Relaxed point defects in AsLi3Zn4S8 (P-4)

Each is one defect in a periodic cell, named by the atoms that it adds and removes. Nearby atoms may have rearranged, and its site needn't be the most stable one. Unless it was free, the lattice is the bulk crystal's, which may come from another functional.

One interstitial Cu atom (As4CuLi12S32Zn16), relaxed in r2SCAN with the lattice free:
65
Lattice="10.9968 0.0055 0 0.0055 10.9938 0 -16.4871 16.4826 10.6084" pbc="T T T"
Li 8.23 2.765 0.003
Li 8.244 8.264 0.003
S -1.338 4.269 1.244
S 4.151 4.256 1.238
S 1.326 6.767 1.238
S 6.816 6.754 1.244
S 4.161 9.725 1.215
S 1.322 12.292 1.215
S -1.331 9.751 1.256
S 6.814 12.266 1.256
Li 5.488 8.26 2.649
Zn 2.741 11.009 2.59
Li -0.005 13.757 2.649
Zn 2.739 5.512 2.747
Li -0.018 8.241 2.656
Zn -2.757 11.006 2.741
Li 5.501 13.776 2.656
Zn -2.76 5.509 2.771
S 4.101 6.881 3.935
S -4.095 9.612 3.933
S 1.408 9.649 3.943
S -1.419 12.4 3.933
S 4.075 12.369 3.943
S 1.382 15.136 3.935
S -1.411 6.89 3.957
S -4.102 15.122 3.957
Zn -2.763 8.249 5.28
Zn -5.396 10.992 5.283
Zn -0.118 11.02 5.283
Cu 2.742 11.009 5.303
Zn -2.751 13.763 5.28
Zn 2.733 13.851 5.281
Zn -5.493 16.502 5.279
Zn -0.015 16.503 5.279
Zn 2.755 19.16 5.281
S -9.623 12.399 6.614
S -4.111 12.411 6.613
S -6.874 15.107 6.611
S -1.369 15.089 6.607
S -9.631 17.893 6.611
S -4.139 17.917 6.607
S -6.882 20.601 6.614
S -1.397 20.594 6.613
Zn -5.498 13.755 7.802
Zn -11.008 19.245 7.802
Zn -11.01 13.777 7.859
Li -8.253 16.5 7.899
Li -2.754 16.503 7.879
Zn -5.495 19.223 7.859
Li -2.751 22 7.908
Li -8.25 21.997 8.021
S -9.719 15.158 9.316
S -4.246 15.173 9.297
S -12.259 17.827 9.297
S -6.786 17.842 9.316
S -9.758 20.649 9.334
S -4.262 20.685 9.314
S -12.238 23.309 9.314
S -6.741 23.345 9.334
As -10.994 16.504 10.568
As -5.511 16.496 10.568
Li -13.741 19.257 10.553
As -10.996 21.988 10.595
As -5.503 22.006 10.595
Li -13.756 24.732 10.553
